Relaxed point defects in PdZn6O8 (Fm-3m)

Each is one defect in a periodic cell, named by the atoms that it adds and removes. Nearby atoms may have rearranged, and its site needn't be the most stable one. Unless it was free, the lattice is the bulk crystal's, which may come from another functional.

Pd in place of one O atom (O47Pd7Zn36, charge +1, atomic moments summing to 0.9 μB), loosely relaxed in r2SCAN:
90
Lattice="8.5403 4.2701 -4.2701 4.2701 -8.5403 -4.2701 -4.2701 -4.2701 -8.5403" pbc="T T T"
Zn 6.425 -8.544 -14.972
O 6.421 -6.417 -14.954
Zn 8.537 -6.402 -14.934
Zn 2.03 -10.513 -12.804
O 6.273 -8.553 -12.824
O 2.276 -8.505 -12.811
Pd 4.278 -8.538 -12.816
O 4.283 -6.545 -12.816
Zn 2.145 -6.386 -12.808
Zn 6.416 -6.426 -12.816
O 8.563 -6.264 -12.804
O 6.55 -4.313 -12.817
Zn 6.299 -2.306 -12.813
O 4.318 -2.014 -12.811
O 4.271 -8.538 -10.817
O -0.012 -4.266 -10.782
O 8.539 -4.27 -10.81
O 4.318 0.001 -10.796
O 2.136 -10.669 -10.667
Zn -0.001 -6.431 -10.703
O 2.134 -6.4 -10.675
Zn 4.275 -6.403 -10.68
O 6.411 -6.411 -10.685
Zn 8.547 -6.404 -10.675
Zn 2.147 -4.269 -10.678
Zn 6.409 -4.29 -10.664
O 2.149 -2.132 -10.679
Zn 4.264 -2.14 -10.67
O 6.404 -2.134 -10.676
Zn 2.153 -8.516 -10.646
Zn 10.696 -4.268 -10.64
Zn 8.54 -2.169 -10.642
O 0.008 -8.54 -10.534
O 4.277 -4.272 -10.536
Zn 6.299 0.003 -10.503
Zn 6.405 -6.388 -8.565
Zn 2.156 -10.637 -8.511
Pd 0.009 -8.541 -8.535
O 2.004 -8.519 -8.521
O -0.019 -6.513 -8.536
O 8.539 -6.538 -8.541
Zn 2.139 -6.404 -8.539
O 4.272 -6.267 -8.542
Pd -4.104 -4.272 -8.538
Pd -1.038 -4.272 -8.538
O 2.264 -4.27 -8.54
Pd 4.269 -4.27 -8.538
O 6.264 -4.267 -8.543
O 10.818 -4.272 -8.538
O 4.277 -2.273 -8.538
Zn 10.697 -2.17 -8.543
Zn 2.147 -2.132 -8.541
Zn 6.409 -2.146 -8.52
O -0.011 -2.028 -8.544
O 8.539 -2.001 -8.54
O 6.549 0.007 -8.497
O 4.272 -4.268 -6.542
O 8.563 -0.007 -6.545
O 2.146 -6.409 -6.401
Zn 4.267 -6.402 -6.408
O 6.404 -6.406 -6.404
Zn 8.542 -6.373 -6.437
Zn 2.139 -4.271 -6.406
Zn 6.405 -4.246 -6.422
Zn -0.001 -2.107 -6.379
O 2.134 -2.135 -6.409
Zn 4.275 -2.13 -6.407
O 6.411 -2.125 -6.398
Zn 8.546 -2.136 -6.407
Zn 2.145 -0.002 -6.424
Zn 6.416 0.005 -6.384
O 6.421 2.143 -6.393
Zn 8.537 2.123 -6.408
O 4.317 -8.544 -6.28
O -0.02 -4.274 -6.297
O 8.538 -4.269 -6.272
O 4.284 0.006 -6.265
O 4.317 -6.53 -4.266
Pd 0.007 -4.275 -4.269
O 2.003 -4.289 -4.292
O 0.008 -2.276 -4.27
Zn 2.153 -2.164 -4.294
O 4.271 -1.993 -4.272
O 2.275 0.001 -4.306
Pd 4.275 0.006 -4.271
O 6.272 0.014 -4.257
Zn 6.425 2.161 -4.266
Zn 2.03 -0.006 -2.297
Zn 2.156 -4.299 -2.173
O 2.136 -2.143 -2.141

Pd in place of one O atom (O47Pd7Zn36, charge +3, atomic moments summing to 1 μB), loosely relaxed in r2SCAN:
90
Lattice="8.5403 4.2701 -4.2701 4.2701 -8.5403 -4.2701 -4.2701 -4.2701 -8.5403" pbc="T T T"
O 6.384 -6.436 -14.971
Zn 6.403 -8.545 -14.913
Zn 8.505 -6.392 -14.941
Zn 2.013 -10.52 -12.813
Pd 4.234 -8.569 -12.815
O 6.235 -8.563 -12.81
O 2.236 -8.514 -12.813
O 4.259 -6.589 -12.822
Zn 6.38 -6.424 -12.806
Zn 10.648 -6.38 -12.788
O 8.535 -6.231 -12.815
O 6.504 -4.31 -12.828
Pd 8.502 -4.249 -12.816
Zn 6.289 -2.297 -12.815
O 4.285 -1.995 -12.817
O 4.23 -8.545 -10.817
O 8.502 -4.266 -10.816
O 4.283 0.004 -10.819
O 2.11 -10.73 -10.735
Zn 2.122 -8.518 -10.657
Zn 6.389 -8.538 -10.688
Zn -0.016 -6.473 -10.747
O 2.112 -6.401 -10.675
Zn 4.252 -6.413 -10.679
O 6.391 -6.419 -10.691
Zn 8.523 -6.4 -10.662
O -0.024 -4.264 -10.698
Zn 2.158 -4.276 -10.698
Zn 6.379 -4.3 -10.661
Zn 4.241 -2.151 -10.662
O 2.127 -2.117 -10.697
O 6.379 -2.077 -10.737
Zn 8.511 -2.202 -10.611
O -0.037 -8.546 -10.545
O 4.268 -4.273 -10.543
Zn 6.29 0.001 -10.517
Zn 6.382 -6.39 -8.566
Pd 8.503 0 -8.565
O 1.961 -8.524 -8.55
O 8.505 -6.536 -8.534
O -0.035 -6.435 -8.547
Zn 2.149 -6.414 -8.547
O 4.262 -6.272 -8.54
Pd -4.224 -4.271 -8.542
Pd -0.439 -4.269 -8.543
O 2.226 -4.268 -8.546
Pd 4.249 -4.272 -8.54
O 6.247 -4.273 -8.539
O 10.906 -4.272 -8.543
O 4.266 -2.269 -8.542
Zn 6.378 -2.152 -8.512
O -0.022 -2.115 -8.54
Zn 2.158 -2.116 -8.536
O 8.503 -2 -8.544
O 6.503 0.013 -8.504
O 8.534 0.003 -6.583
Zn 8.52 -6.339 -6.474
O 4.261 -4.273 -6.541
Zn 2.127 -8.537 -6.437
O 2.111 -6.425 -6.392
Zn 4.239 -6.39 -6.425
O -0.032 -4.276 -6.379
Zn 2.149 -4.267 -6.399
Zn 6.38 -4.247 -6.421
Zn 8.522 -2.152 -6.414
O 2.112 -2.138 -6.41
Zn 4.252 -2.134 -6.399
O 6.39 -2.123 -6.393
Zn 6.381 -0.007 -6.389
Zn 10.649 -0.03 -6.436
Zn 8.506 2.127 -6.423
O 6.386 2.158 -6.38
O 4.276 -8.543 -6.265
O 6.377 -6.47 -6.34
O 8.505 -4.283 -6.276
Zn -0.018 -2.065 -6.343
O 4.26 0.007 -6.225
O 4.273 -6.548 -4.272
Zn 2.126 -6.381 -4.279
O 1.961 -4.267 -4.29
O -0.039 -2.27 -4.273
Zn 2.121 -2.156 -4.295
Zn 6.389 -2.125 -4.274
O 4.23 -1.995 -4.265
O 2.236 0.002 -4.299
O 6.236 -0.003 -4.251
Zn 6.405 2.098 -4.27
Pd 4.234 0.004 -4.244
Zn 2.016 0 -2.293
O 2.11 -2.08 -2.088

Pd in place of one Zn atom (O48Pd7Zn35, charge +2), loosely relaxed in r2SCAN:
90
Lattice="8.5403 4.2701 -4.2701 4.2701 -8.5403 -4.2701 -4.2701 -4.2701 -8.5403" pbc="T T T"
Zn 4.269 -10.668 -14.942
Zn 6.354 -8.572 -14.947
O 6.496 -6.407 -14.942
O 8.545 -6.294 -12.912
Pd 0.001 -12.792 -12.792
Zn 2.188 -10.677 -12.845
O 2.274 -8.544 -12.807
Pd 4.271 -8.538 -12.811
O 6.267 -8.533 -12.815
O 4.262 -6.542 -12.831
Zn 6.351 -6.398 -12.778
O 6.545 -4.283 -12.828
O 4.269 -1.964 -12.801
O 4.277 -8.559 -10.815
O 8.539 -4.277 -10.848
O -0.001 -4.239 -10.8
O 4.274 0.104 -10.788
Pd -0.001 -10.673 -10.677
O 2.043 -10.67 -10.679
Zn 2.186 -8.505 -10.676
O 2.1 -6.42 -10.678
Zn 4.27 -6.409 -10.681
O 6.44 -6.404 -10.693
Zn 0.001 -6.329 -10.661
Zn 2.135 -4.268 -10.676
Zn 6.405 -4.272 -10.675
Zn 4.271 -2.208 -10.691
O 2.17 -2.117 -10.674
O 6.388 -2.129 -10.689
O -0.004 -8.642 -10.568
Zn 8.542 -6.388 -10.602
O 4.271 -4.298 -10.553
Pd 0.002 -8.561 -8.564
O 1.998 -8.554 -8.556
O 0.002 -6.575 -8.551
O 4.269 -6.28 -8.57
O 2.272 -4.279 -8.55
Pd 4.27 -4.28 -8.553
O 6.269 -4.278 -8.551
O 4.278 -2.281 -8.561
Zn 10.626 -2.14 -8.57
O 8.542 -6.527 -8.512
Zn -2.135 -6.404 -8.541
Zn 2.136 -6.403 -8.545
Zn 6.405 -6.404 -8.542
O -2.273 -4.253 -8.524
O 10.814 -4.254 -8.526
Zn 2.162 -2.133 -8.541
Zn 6.388 -2.134 -8.54
O 0.008 -1.995 -8.52
O 8.537 -1.997 -8.529
O 6.547 0.01 -8.549
O 4.264 -4.288 -6.554
Zn 4.27 -6.42 -6.48
O 8.538 -0.01 -6.542
Zn 2.135 -8.539 -6.406
Zn 0 -6.406 -6.411
O 2.154 -6.417 -6.401
O 6.371 -6.404 -6.389
Zn -2.085 -4.297 -6.412
Zn 2.154 -4.268 -6.406
Zn 6.378 -4.269 -6.405
Zn 0.084 -2.134 -6.405
O 2.165 -2.134 -6.406
Zn 4.27 -2.132 -6.408
O 6.377 -2.132 -6.407
Zn 8.459 -2.133 -6.407
Zn 2.163 0.002 -6.408
Zn 6.389 0 -6.405
Zn 10.628 0.031 -6.402
O 6.389 2.149 -6.411
O 0.005 -4.256 -6.269
O 8.533 -4.249 -6.267
O 4.278 0.022 -6.259
O 4.273 -8.529 -6.235
Pd 0.004 -4.27 -4.27
O 1.997 -4.276 -4.263
O 0.005 -2.27 -4.284
Zn 2.155 -2.134 -4.273
Zn 6.378 -2.135 -4.271
O 4.265 -1.986 -4.252
O 2.272 0.011 -4.262
Pd 4.271 0.014 -4.26
O 6.269 0.012 -4.261
Zn 6.405 2.134 -4.267
O 4.265 -6.516 -4.168
Zn -2.083 -2.125 -4.243
Zn 0.001 -2.13 -2.131
O 2.155 -2.138 -2.123
Zn 2.136 0.004 -2.137

Pd in place of one Zn atom (O48Pd7Zn35, charge +1, atomic moments summing to 1 μB), loosely relaxed in r2SCAN:
90
Lattice="8.5403 4.2701 -4.2701 4.2701 -8.5403 -4.2701 -4.2701 -4.2701 -8.5403" pbc="T T T"
Zn 6.387 -8.567 -14.953
O 6.497 -6.402 -14.948
Pd 8.536 -6.405 -14.947
Zn 2.154 -10.679 -12.843
O 2.273 -8.54 -12.81
Pd 4.27 -8.539 -12.814
O 6.268 -8.538 -12.812
O 4.28 -6.543 -12.834
Zn 6.389 -6.399 -12.781
O 8.542 -6.244 -12.758
O 6.545 -4.268 -12.812
O 4.27 -2.004 -12.814
O 4.262 -8.561 -10.818
O 0.002 -4.26 -10.81
O 8.539 -4.26 -10.805
O 4.272 -0.029 -10.834
O 2.041 -10.674 -10.676
Zn 2.156 -8.509 -10.67
Zn -0.001 -6.359 -10.662
O 2.137 -6.405 -10.68
Zn 4.271 -6.403 -10.677
O 6.402 -6.408 -10.675
Zn 2.136 -4.268 -10.676
Zn 6.405 -4.27 -10.674
Zn 4.273 -2.177 -10.69
O 2.135 -2.132 -10.673
O 6.409 -2.136 -10.673
Zn 6.424 -0.031 -10.68
Zn 8.543 -6.389 -10.628
O 0 -8.509 -10.517
O 4.27 -4.277 -10.541
O 4.27 -6.269 -8.551
O 4.275 -2.274 -8.55
Pd 0.002 -8.521 -8.523
O 1.997 -8.542 -8.539
O 0.001 -6.532 -8.539
O 8.542 -6.539 -8.533
Zn -2.135 -6.404 -8.541
Zn 2.136 -6.402 -8.542
Zn 6.406 -6.404 -8.542
O -2.273 -4.27 -8.541
O 2.274 -4.272 -8.546
Pd 4.272 -4.271 -8.541
O 6.268 -4.272 -8.546
O 10.816 -4.266 -8.544
Zn 2.151 -2.135 -8.542
Zn 6.4 -2.138 -8.539
O -0.008 -1.994 -8.519
O 8.556 -1.996 -8.519
O 6.543 0.001 -8.541
Pd 8.539 -0.002 -8.539
Zn 6.421 2.138 -8.507
Zn 4.269 -6.418 -6.456
O 4.267 -4.274 -6.547
O 8.555 -0.021 -6.545
Zn 2.135 -8.539 -6.406
Zn 0 -6.398 -6.403
O 2.129 -6.399 -6.412
O 6.411 -6.4 -6.409
Zn 8.541 -6.404 -6.407
Zn 2.143 -4.267 -6.409
Zn 6.39 -4.269 -6.409
Zn 0.054 -2.132 -6.407
O 2.15 -2.133 -6.407
Zn 4.27 -2.133 -6.406
O 6.391 -2.134 -6.406
Zn 8.486 -2.135 -6.405
Zn 2.152 0.003 -6.404
Zn 6.399 -0.001 -6.402
O 6.412 2.132 -6.4
O 4.273 -8.547 -6.276
O -0.013 -4.245 -6.266
O 8.55 -4.246 -6.268
O 4.276 0.008 -6.264
O 4.271 -6.561 -4.326
Zn 2.121 -6.405 -4.305
O 1.996 -4.268 -4.272
O -0.014 -2.275 -4.294
Zn 2.142 -2.131 -4.273
Zn 6.391 -2.132 -4.271
O 4.267 -1.993 -4.262
O 2.273 0.004 -4.267
Pd 4.269 0.002 -4.269
O 6.267 0.005 -4.266
Zn 6.405 2.134 -4.27
Zn 2.118 -4.237 -2.133
Zn 0 -2.138 -2.14
O 2.132 -2.132 -2.14
Zn 2.137 0.002 -2.138
Pd 0.001 -0.013 -0.016
